Relaxed structures from a DFT study of interstitial H at the Σ9 (221)[1-10] symmetric tilt grain boundary in fluorite CoSi2

They can include metastable forms and reference structures, such as a clean host or a free molecule. Learned potentials proposed many of the starting structures, and made any amorphous part.

A periodic cell (Co84HSi168), relaxed in r2SCAN with the first 42 atoms held:
253
Lattice="11.276 0 0 0 11.276 0 0 0 24.9794" pbc="T T T"
Si 0.94 6.16 0.242
Si 4.698 6.16 0.242
Si 8.457 6.16 0.242
Co 2.819 4.987 0.597
Co 6.578 4.987 0.597
Co 10.336 4.987 0.597
Si 0.94 3.656 0.816
Si 4.698 3.656 0.816
Si 8.457 3.656 0.816
Si 2.819 9.243 1.074
Si 6.578 9.243 1.074
Si 10.336 9.243 1.074
Co 0.94 8.095 1.354
Co 4.698 8.095 1.354
Co 8.457 8.095 1.354
Si 2.819 6.859 1.876
Si 6.578 6.859 1.876
Si 10.336 6.859 1.876
Si 0.94 1.265 1.994
Si 4.698 1.265 1.994
Si 8.457 1.265 1.994
Si 0.94 6.903 22.986
Si 4.698 6.903 22.986
Si 8.457 6.903 22.986
Si 2.819 1.221 23.104
Si 6.578 1.221 23.104
Si 10.336 1.221 23.104
Co 0.94 2.457 23.626
Co 4.698 2.457 23.626
Co 8.457 2.457 23.626
Si 2.819 3.605 23.905
Si 6.578 3.605 23.905
Si 10.336 3.605 23.905
Si 0.94 9.294 24.164
Si 4.698 9.294 24.164
Si 8.457 9.294 24.164
Co 2.819 10.625 24.382
Co 6.578 10.625 24.382
Co 10.336 10.625 24.382
Si 0.94 0.522 24.738
Si 4.698 0.522 24.738
Si 8.457 0.522 24.738
Co 2.82 0.002 2.098
Co 6.579 0.002 2.103
Co 10.337 0.002 2.104
Si 2.819 4.384 2.749
Si 6.578 4.384 2.748
Si 10.336 4.384 2.748
Si 0.94 9.982 2.713
Si 4.7 9.982 2.713
Si 8.457 9.982 2.715
Co 0.939 3.137 3.107
Co 4.7 3.137 3.107
Co 8.458 3.136 3.108
Si 2.82 1.873 3.562
Si 6.579 1.872 3.57
Si 10.337 1.871 3.57
Si 0.941 7.496 3.613
Si 4.699 7.495 3.613
Si 8.458 7.495 3.615
Co 2.82 6.265 4.074
Co 6.576 6.264 4.074
Co 10.34 6.264 4.074
Si 2.822 10.657 4.401
Si 6.582 10.659 4.407
Si 10.338 10.659 4.408
Si 0.943 4.999 4.507
Si 4.698 4.999 4.507
Si 8.458 5.003 4.498
Co 0.943 9.409 4.879
Co 4.703 9.409 4.879
Co 8.461 9.409 4.882
Si 0.944 2.522 5.351
Si 4.704 2.522 5.351
Si 8.462 2.527 5.354
Si 6.581 8.149 5.386
Si 10.34 8.149 5.387
Si 2.823 8.152 5.386
Co 2.825 1.256 5.742
Co 6.585 1.259 5.758
Co 10.34 1.259 5.759
Si 0.937 0.001 6.207
Si 4.713 0.001 6.206
Si 8.463 0 6.215
Si 2.824 5.631 6.268
Si 6.575 5.628 6.269
Si 10.35 5.628 6.269
Co 0.955 4.364 6.736
Co 4.694 4.364 6.736
Co 8.463 4.383 6.72
Si 2.825 3.093 7.143
Si 6.588 3.113 7.128
Si 10.339 3.113 7.128
Si 0.946 8.759 7.096
Si 4.707 8.759 7.096
Si 8.465 8.758 7.099
Co 2.827 7.503 7.602
Co 6.584 7.497 7.602
Co 10.346 7.497 7.603
Si 2.829 0.589 7.91
Si 6.6 0.636 7.977
Si 10.334 0.636 7.978
Si 0.951 6.247 8.074
Si 4.704 6.247 8.073
Si 8.465 6.253 8.075
Co 8.467 10.643 8.414
Co 0.942 10.651 8.405
Co 4.717 10.651 8.405
Si 0.954 3.749 8.922
Si 4.703 3.749 8.921
Si 8.466 3.781 8.912
Si 2.83 9.418 8.866
Si 6.59 9.41 8.87
Si 10.346 9.41 8.87
Co 2.829 2.412 9.427
Co 6.604 2.513 9.376
Co 10.33 2.513 9.376
Si 0.86 1.233 9.749
Si 4.799 1.233 9.749
Si 8.468 1.252 9.739
Si 2.829 6.932 9.768
Si 6.582 6.928 9.771
Si 10.353 6.928 9.772
H 2.828 1.049 9.922
Co 0.961 5.624 10.375
Co 4.696 5.624 10.373
Co 8.466 5.645 10.386
Si 2.829 4.349 10.499
Si 6.589 4.381 10.496
Si 10.344 4.381 10.496
Si 0.949 10.06 10.614
Si 4.714 10.06 10.613
Si 8.47 10.053 10.613
Co 2.832 8.832 11.124
Co 6.587 8.818 11.131
Co 10.353 8.819 11.131
Si 0.958 7.666 11.409
Si 4.707 7.666 11.408
Si 8.47 7.676 11.416
Si 6.595 1.989 11.683
Si 10.344 1.989 11.683
Si 2.833 2.023 11.798
Co 0.945 0.657 11.91
Co 4.718 0.656 11.91
Co 8.469 0.653 11.891
Si 2.832 10.758 12.258
Si 6.596 10.751 12.25
Si 10.343 10.751 12.25
Si 2.84 5.111 12.734
Si 6.601 5.114 12.734
Si 10.356 5.113 12.734
Co 0.961 6.287 13.084
Co 4.716 6.287 13.083
Co 8.477 6.292 13.089
Si 2.837 7.621 13.301
Si 6.593 7.62 13.303
Si 10.356 7.62 13.303
Si 0.954 2.034 13.59
Si 4.72 2.034 13.589
Si 8.475 2.031 13.569
Co 2.837 3.192 13.881
Co 6.597 3.183 13.853
Co 10.352 3.183 13.853
Si 0.953 4.422 14.374
Si 4.719 4.422 14.374
Si 8.474 4.418 14.368
Si 2.836 10.009 14.489
Si 6.591 10.011 14.486
Si 10.356 10.011 14.486
Co 0.958 11.274 14.61
Co 4.712 11.274 14.61
Co 8.473 11.271 14.595
Si 2.834 1.291 15.224
Si 6.596 1.291 15.213
Si 10.348 1.291 15.213
Si 0.956 6.891 15.236
Si 4.715 6.891 15.236
Si 8.473 6.893 15.239
Co 2.835 8.136 15.6
Co 6.592 8.139 15.6
Co 10.352 8.139 15.6
Si 2.834 3.784 16.129
Si 6.593 3.779 16.112
Si 10.351 3.779 16.112
Si 0.955 9.402 16.069
Si 4.712 9.402 16.069
Si 8.471 9.404 16.065
Co 0.95 5.013 16.571
Co 4.715 5.013 16.571
Co 8.471 5.011 16.566
Si 0.952 0.614 16.912
Si 4.711 0.614 16.912
Si 8.469 0.613 16.905
Si 2.832 6.274 16.996
Si 6.592 6.275 16.995
Si 10.348 6.276 16.995
Co 2.83 1.864 17.387
Co 6.59 1.864 17.379
Co 10.346 1.864 17.379
Si 2.83 8.749 17.847
Si 6.588 8.75 17.847
Si 10.347 8.75 17.847
Si 0.948 3.124 17.884
Si 4.71 3.125 17.884
Si 8.467 3.125 17.882
Co 0.949 10.015 18.257
Co 4.708 10.015 18.257
Co 8.466 10.016 18.253
Si 2.827 11.268 18.716
Si 6.586 11.27 18.714
Si 10.345 11.27 18.714
Si 0.948 5.644 18.764
Si 4.708 5.644 18.763
Si 8.466 5.643 18.76
Co 2.827 6.897 19.219
Co 6.586 6.898 19.219
Co 10.343 6.898 19.219
Si 2.825 2.515 19.599
Si 6.585 2.514 19.594
Si 10.342 2.514 19.594
Si 0.946 8.162 19.626
Si 4.705 8.163 19.626
Si 8.464 8.164 19.625
Co 0.945 3.775 20.099
Co 4.705 3.775 20.099
Co 8.463 3.775 20.098
Si 0.944 10.64 20.48
Si 4.702 10.64 20.48
Si 8.461 10.64 20.477
Si 2.823 5.024 20.57
Si 6.582 5.025 20.57
Si 10.34 5.025 20.57
Co 2.822 0.628 20.909
Co 6.581 0.628 20.908
Co 10.339 0.628 20.908
Si 0.942 1.86 21.366
Si 4.701 1.86 21.366
Si 8.459 1.86 21.365
Si 2.822 7.51 21.407
Si 6.581 7.51 21.407
Si 10.339 7.51 21.407
Co 0.942 8.774 21.871
Co 4.701 8.774 21.871
Co 8.459 8.774 21.871
Si 2.82 10.02 22.233
Si 6.579 10.021 22.233
Si 10.337 10.021 22.233
Si 0.942 4.345 22.265
Si 4.701 4.345 22.265
Si 8.459 4.345 22.264
Co 2.82 5.641 22.876
Co 6.579 5.641 22.876
Co 10.337 5.641 22.876

A periodic cell (Co84HSi168), relaxed in r2SCAN with the first 42 atoms held:
253
Lattice="11.276 0 0 0 11.276 0 0 0 24.9794" pbc="T T T"
Si 0.94 6.16 0.242
Si 4.698 6.16 0.242
Si 8.457 6.16 0.242
Co 2.819 4.987 0.597
Co 6.578 4.987 0.597
Co 10.336 4.987 0.597
Si 0.94 3.656 0.816
Si 4.698 3.656 0.816
Si 8.457 3.656 0.816
Si 2.819 9.243 1.074
Si 6.578 9.243 1.074
Si 10.336 9.243 1.074
Co 0.94 8.095 1.354
Co 4.698 8.095 1.354
Co 8.457 8.095 1.354
Si 2.819 6.859 1.876
Si 6.578 6.859 1.876
Si 10.336 6.859 1.876
Si 0.94 1.265 1.994
Si 4.698 1.265 1.994
Si 8.457 1.265 1.994
Si 0.94 6.903 22.986
Si 4.698 6.903 22.986
Si 8.457 6.903 22.986
Si 2.819 1.221 23.104
Si 6.578 1.221 23.104
Si 10.336 1.221 23.104
Co 0.94 2.457 23.626
Co 4.698 2.457 23.626
Co 8.457 2.457 23.626
Si 2.819 3.605 23.905
Si 6.578 3.605 23.905
Si 10.336 3.605 23.905
Si 0.94 9.294 24.164
Si 4.698 9.294 24.164
Si 8.457 9.294 24.164
Co 2.819 10.625 24.382
Co 6.578 10.625 24.382
Co 10.336 10.625 24.382
Si 0.94 0.522 24.738
Si 4.698 0.522 24.738
Si 8.457 0.522 24.738
Co 2.82 0.002 2.104
Co 6.579 0.002 2.104
Co 10.337 0.003 2.102
Si 2.821 4.385 2.749
Si 6.578 4.385 2.749
Si 10.337 4.384 2.749
Si 0.941 9.983 2.713
Si 4.7 9.983 2.716
Si 8.458 9.983 2.715
Co 0.941 3.136 3.109
Co 4.7 3.136 3.11
Co 8.457 3.137 3.109
Si 2.821 1.872 3.574
Si 6.579 1.871 3.574
Si 10.338 1.873 3.57
Si 0.942 7.498 3.613
Si 4.7 7.502 3.615
Si 8.459 7.5 3.615
Co 2.822 6.269 4.073
Co 6.579 6.27 4.072
Co 10.339 6.268 4.072
Si 2.824 10.663 4.411
Si 6.582 10.664 4.411
Si 10.341 10.662 4.409
Si 0.943 5.005 4.498
Si 4.701 5.005 4.501
Si 8.459 5.006 4.496
Co 0.945 9.411 4.878
Co 4.704 9.415 4.885
Co 8.462 9.414 4.883
Si 0.946 2.527 5.356
Si 4.705 2.527 5.358
Si 8.461 2.528 5.355
Si 2.826 8.154 5.387
Si 6.583 8.154 5.388
Si 10.342 8.153 5.385
Co 2.826 1.26 5.763
Co 6.584 1.259 5.765
Co 10.341 1.262 5.757
Si 0.945 0.004 6.21
Si 4.706 0.005 6.226
Si 8.462 0.005 6.218
Si 2.83 5.64 6.268
Si 6.584 5.641 6.268
Si 10.346 5.637 6.266
Co 0.952 4.383 6.723
Co 4.708 4.383 6.726
Co 8.463 4.387 6.719
Si 2.831 3.117 7.129
Si 6.589 3.116 7.131
Si 10.343 3.122 7.12
Si 0.951 8.76 7.093
Si 4.71 8.771 7.103
Si 8.467 8.766 7.098
Co 2.833 7.509 7.605
Co 6.589 7.511 7.605
Co 10.346 7.505 7.602
Si 2.83 0.638 7.982
Si 6.591 0.638 7.991
Si 10.33 0.633 7.971
Si 0.954 6.261 8.071
Si 4.714 6.259 8.075
Si 8.469 6.258 8.073
Co 0.941 10.643 8.402
Co 8.468 10.648 8.418
Co 4.706 10.654 8.428
Si 0.959 3.783 8.911
Si 4.724 3.772 8.914
Si 8.472 3.779 8.909
Si 2.834 9.42 8.877
Si 6.593 9.42 8.88
Si 10.345 9.412 8.872
Co 2.84 2.511 9.378
Co 6.606 2.506 9.381
Co 10.342 2.518 9.367
Si 0.907 1.28 9.634
Si 4.729 1.265 9.743
Si 8.481 1.256 9.743
Si 2.843 6.941 9.773
Si 6.599 6.941 9.773
Si 10.354 6.937 9.772
Co 0.958 5.647 10.371
Co 4.724 5.645 10.378
Co 8.475 5.644 10.38
Si 2.841 4.397 10.479
Si 6.601 4.38 10.494
Si 10.356 4.388 10.485
Si 0.959 10.006 10.591
Si 4.737 10.068 10.628
Si 8.496 10.054 10.616
H 2.159 0.573 10.827
Co 2.853 8.823 11.148
Co 6.611 8.828 11.142
Co 10.366 8.818 11.145
Si 0.974 7.664 11.426
Si 4.734 7.674 11.422
Si 8.486 7.67 11.422
Si 6.658 1.988 11.68
Si 10.412 1.98 11.663
Co 1.098 0.66 11.814
Si 2.953 2.12 11.759
Co 8.55 0.646 11.895
Co 4.775 0.682 11.902
Si 10.458 10.771 12.241
Si 2.959 10.723 12.328
Si 6.652 10.767 12.25
Si 2.843 5.1 12.736
Si 6.594 5.102 12.734
Si 10.354 5.103 12.729
Co 0.959 6.275 13.089
Co 4.717 6.283 13.09
Co 8.473 6.276 13.086
Si 2.837 7.609 13.313
Si 6.597 7.611 13.306
Si 10.353 7.603 13.306
Si 0.977 2.027 13.54
Si 4.727 2.03 13.602
Si 8.478 2.022 13.572
Co 10.368 3.162 13.831
Co 2.845 3.189 13.889
Co 6.604 3.174 13.86
Si 0.956 4.409 14.373
Si 4.726 4.418 14.38
Si 8.486 4.404 14.365
Si 2.824 9.985 14.524
Si 6.584 9.999 14.478
Si 10.338 10 14.464
Co 0.952 11.26 14.541
Co 4.695 11.255 14.587
Co 8.461 11.264 14.604
Si 2.824 1.284 15.212
Si 6.589 1.279 15.214
Si 10.354 1.279 15.196
Si 0.95 6.88 15.241
Si 4.711 6.882 15.245
Si 8.47 6.883 15.235
Co 2.827 8.121 15.617
Co 6.59 8.131 15.6
Co 10.345 8.136 15.595
Si 2.833 3.778 16.131
Si 6.594 3.772 16.115
Si 10.351 3.766 16.099
Si 0.937 9.396 16.06
Si 4.711 9.391 16.073
Si 8.464 9.398 16.066
Co 0.945 5.002 16.571
Co 4.715 5.005 16.577
Co 8.473 5.001 16.562
Si 0.948 0.603 16.889
Si 4.706 0.603 16.904
Si 8.467 0.605 16.903
Si 2.828 6.261 17.003
Si 6.594 6.267 16.996
Si 10.345 6.27 16.992
Co 2.823 1.849 17.378
Co 6.585 1.854 17.378
Co 10.349 1.852 17.365
Si 6.587 8.744 17.847
Si 10.342 8.744 17.844
Si 0.947 3.115 17.883
Si 4.705 3.113 17.883
Si 8.468 3.114 17.877
Si 2.826 8.742 17.854
Co 0.946 10.013 18.245
Co 4.705 10.009 18.257
Co 8.464 10.011 18.255
Si 2.825 11.262 18.717
Si 6.584 11.263 18.716
Si 10.342 11.266 18.712
Si 0.946 5.639 18.762
Si 4.707 5.64 18.767
Si 8.466 5.637 18.757
Co 2.824 6.89 19.224
Co 6.586 6.892 19.219
Co 10.342 6.894 19.216
Si 2.823 2.508 19.592
Si 6.583 2.509 19.593
Si 10.342 2.507 19.585
Si 0.944 8.161 19.623
Si 4.704 8.157 19.627
Si 8.462 8.159 19.626
Co 0.943 3.769 20.097
Co 4.701 3.768 20.097
Co 8.463 3.768 20.093
Si 0.942 10.637 20.473
Si 4.701 10.637 20.479
Si 8.46 10.638 20.478
Si 2.821 5.019 20.572
Si 6.582 5.019 20.568
Si 10.339 5.021 20.568
Co 2.82 0.624 20.909
Co 6.58 0.625 20.909
Co 10.339 0.626 20.906
Si 0.941 1.857 21.366
Si 4.699 1.856 21.366
Si 8.459 1.857 21.365
Si 2.821 7.508 21.408
Si 6.581 7.507 21.406
Si 10.339 7.507 21.405
Co 0.941 8.773 21.869
Co 4.701 8.773 21.871
Co 8.459 8.773 21.87
Si 2.82 10.018 22.233
Si 6.579 10.019 22.234
Si 10.337 10.02 22.233
Si 0.941 4.344 22.263
Si 4.7 4.344 22.263
Si 8.459 4.343 22.261
Co 2.82 5.64 22.877
Co 6.579 5.639 22.874
Co 10.337 5.64 22.874

A periodic cell (Co84HSi168), relaxed in r2SCAN with the first 42 atoms held:
253
Lattice="11.276 0 0 0 11.276 0 0 0 24.9794" pbc="T T T"
Si 0.94 6.16 0.242
Si 4.698 6.16 0.242
Si 8.457 6.16 0.242
Co 2.819 4.987 0.597
Co 6.578 4.987 0.597
Co 10.336 4.987 0.597
Si 0.94 3.656 0.816
Si 4.698 3.656 0.816
Si 8.457 3.656 0.816
Si 2.819 9.243 1.074
Si 6.578 9.243 1.074
Si 10.336 9.243 1.074
Co 0.94 8.095 1.354
Co 4.698 8.095 1.354
Co 8.457 8.095 1.354
Si 2.819 6.859 1.876
Si 6.578 6.859 1.876
Si 10.336 6.859 1.876
Si 0.94 1.265 1.994
Si 4.698 1.265 1.994
Si 8.457 1.265 1.994
Si 0.94 6.903 22.986
Si 4.698 6.903 22.986
Si 8.457 6.903 22.986
Si 2.819 1.221 23.104
Si 6.578 1.221 23.104
Si 10.336 1.221 23.104
Co 0.94 2.457 23.626
Co 4.698 2.457 23.626
Co 8.457 2.457 23.626
Si 2.819 3.605 23.905
Si 6.578 3.605 23.905
Si 10.336 3.605 23.905
Si 0.94 9.294 24.164
Si 4.698 9.294 24.164
Si 8.457 9.294 24.164
Co 2.819 10.625 24.382
Co 6.578 10.625 24.382
Co 10.336 10.625 24.382
Si 0.94 0.522 24.738
Si 4.698 0.522 24.738
Si 8.457 0.522 24.738
Co 2.82 0.002 2.104
Co 6.578 0.002 2.102
Co 10.337 0.002 2.104
Si 2.819 4.382 2.748
Si 6.578 4.381 2.748
Si 10.337 4.382 2.748
Si 0.94 9.982 2.716
Si 4.699 9.982 2.715
Si 8.457 9.982 2.715
Co 0.94 3.134 3.111
Co 4.698 3.135 3.109
Co 8.458 3.135 3.11
Si 2.82 1.87 3.574
Si 6.578 1.871 3.57
Si 10.337 1.87 3.574
Si 0.94 7.497 3.615
Si 4.699 7.495 3.613
Si 8.457 7.495 3.614
Co 2.819 6.264 4.072
Co 6.578 6.262 4.073
Co 10.337 6.263 4.072
Si 2.821 10.659 4.41
Si 6.58 10.658 4.408
Si 10.339 10.659 4.41
Si 0.941 5 4.503
Si 4.698 5 4.502
Si 8.459 5 4.502
Co 0.943 9.41 4.883
Co 4.702 9.407 4.88
Co 8.46 9.408 4.88
Si 0.944 2.521 5.358
Si 4.701 2.522 5.355
Si 8.463 2.522 5.356
Si 2.822 8.149 5.385
Si 6.581 8.147 5.386
Si 10.34 8.149 5.385
Co 2.824 1.255 5.763
Co 6.582 1.257 5.755
Co 10.341 1.255 5.763
Si 0.945 0.001 6.221
Si 4.704 0.001 6.211
Si 8.461 0.002 6.211
Si 2.821 5.627 6.266
Si 6.582 5.624 6.267
Si 10.343 5.627 6.266
Co 0.944 4.372 6.729
Co 4.699 4.373 6.727
Co 8.466 4.373 6.728
Si 2.821 3.104 7.141
Si 6.583 3.111 7.123
Si 10.345 3.104 7.141
Si 0.946 8.758 7.098
Si 4.705 8.754 7.094
Si 8.463 8.754 7.094
Co 2.825 7.495 7.599
Co 6.584 7.492 7.603
Co 10.343 7.495 7.6
Si 2.824 0.63 7.987
Si 6.586 0.633 7.975
Si 10.349 0.63 7.987
Si 0.947 6.245 8.075
Si 4.704 6.245 8.076
Si 8.466 6.245 8.076
Co 0.949 10.645 8.416
Co 4.709 10.643 8.402
Co 8.465 10.644 8.402
Si 0.948 3.757 8.918
Si 4.696 3.759 8.916
Si 8.475 3.759 8.917
Si 2.832 9.41 8.86
Si 6.587 9.409 8.856
Si 10.343 9.411 8.86
Co 2.815 2.483 9.397
Co 6.587 2.504 9.365
Co 10.358 2.483 9.397
Si 4.712 1.251 9.714
Si 8.463 1.251 9.713
Si 0.95 1.224 9.79
Si 2.827 6.92 9.765
Si 6.587 6.923 9.77
Si 10.345 6.92 9.766
Co 0.947 5.627 10.385
Co 4.702 5.627 10.386
Co 8.468 5.627 10.389
Si 2.823 4.359 10.504
Si 6.585 4.372 10.488
Si 10.348 4.359 10.504
Si 0.951 10.03 10.591
Si 4.723 10.051 10.593
Si 8.453 10.052 10.592
Co 2.834 8.812 11.112
Co 6.589 8.817 11.124
Co 10.344 8.813 11.112
Si 0.951 7.665 11.405
Si 4.712 7.667 11.405
Si 8.466 7.668 11.405
Si 2.81 1.948 11.684
Si 10.368 1.949 11.684
Si 6.588 2.013 11.673
Co 4.732 0.672 11.864
Co 8.445 0.672 11.863
Co 0.95 0.551 11.984
Si 2.936 10.72 12.229
Si 10.239 10.719 12.229
Si 6.589 10.756 12.239
Si 2.841 5.124 12.728
Si 6.601 5.123 12.723
Si 10.358 5.125 12.728
Co 0.96 6.298 13.089
Co 4.718 6.3 13.088
Co 8.479 6.302 13.089
H 0.931 10.714 13.108
Si 2.833 7.628 13.302
Si 6.596 7.625 13.302
Si 10.36 7.63 13.302
Si 4.723 2.046 13.547
Si 8.471 2.046 13.546
Si 0.959 2.039 13.583
Co 2.837 3.182 13.83
Co 6.597 3.196 13.849
Co 10.356 3.183 13.83
Si 0.958 4.424 14.361
Si 4.712 4.423 14.361
Si 8.479 4.424 14.362
Si 2.846 10.017 14.501
Si 6.595 10.008 14.472
Si 10.342 10.016 14.505
Co 4.718 0.007 14.566
Co 8.471 0.006 14.562
Co 0.955 0.009 14.665
Si 2.842 1.304 15.212
Si 6.594 1.299 15.196
Si 10.345 1.304 15.211
Si 0.957 6.893 15.243
Si 4.716 6.895 15.239
Si 8.473 6.896 15.24
Co 2.835 8.142 15.601
Co 6.593 8.145 15.6
Co 10.353 8.141 15.603
Si 2.836 3.78 16.1
Si 6.594 3.783 16.105
Si 10.351 3.78 16.1
Si 0.955 9.402 16.087
Si 4.715 9.41 16.059
Si 8.47 9.409 16.06
Co 0.955 5.006 16.562
Co 4.713 5.011 16.562
Co 8.473 5.012 16.562
Si 0.953 0.624 16.939
Si 4.713 0.615 16.895
Si 8.47 0.615 16.895
Si 2.832 6.274 16.993
Si 6.591 6.276 16.991
Si 10.351 6.274 16.994
Co 2.84 1.871 17.379
Co 6.59 1.861 17.365
Co 10.339 1.871 17.378
Si 2.83 8.752 17.85
Si 6.589 8.751 17.847
Si 0.951 3.125 17.88
Si 4.715 3.128 17.879
Si 8.463 3.129 17.88
Si 10.348 8.752 17.851
Co 4.709 10.02 18.247
Co 8.465 10.02 18.247
Co 0.949 10.016 18.269
Si 2.83 11.274 18.714
Si 6.587 11.274 18.713
Si 10.343 11.274 18.714
Si 0.949 5.642 18.757
Si 4.708 5.643 18.757
Si 8.466 5.644 18.757
Co 2.827 6.896 19.217
Co 6.586 6.898 19.215
Co 10.345 6.897 19.217
Si 2.828 2.516 19.594
Si 6.585 2.513 19.586
Si 10.341 2.516 19.594
Si 0.947 8.161 19.629
Si 4.706 8.166 19.622
Si 8.464 8.166 19.622
Co 0.946 3.773 20.096
Co 4.707 3.775 20.096
Co 8.46 3.776 20.096
Si 0.944 10.642 20.486
Si 4.703 10.641 20.474
Si 8.46 10.641 20.474
Si 2.825 5.024 20.568
Si 6.582 5.027 20.569
Si 10.341 5.024 20.568
Co 2.824 0.629 20.908
Co 6.581 0.629 20.906
Co 10.338 0.63 20.908
Si 0.942 1.86 21.365
Si 4.702 1.861 21.365
Si 8.458 1.861 21.365
Si 2.822 7.509 21.405
Si 6.581 7.51 21.404
Si 10.339 7.509 21.405
Co 0.942 8.774 21.873
Co 4.7 8.774 21.868
Co 8.459 8.774 21.868
Si 2.821 10.021 22.232
Si 6.579 10.022 22.232
Si 10.337 10.021 22.232
Si 0.942 4.345 22.263
Si 4.701 4.345 22.263
Si 8.459 4.345 22.263
Co 2.82 5.64 22.875
Co 6.579 5.641 22.876
Co 10.337 5.64 22.875
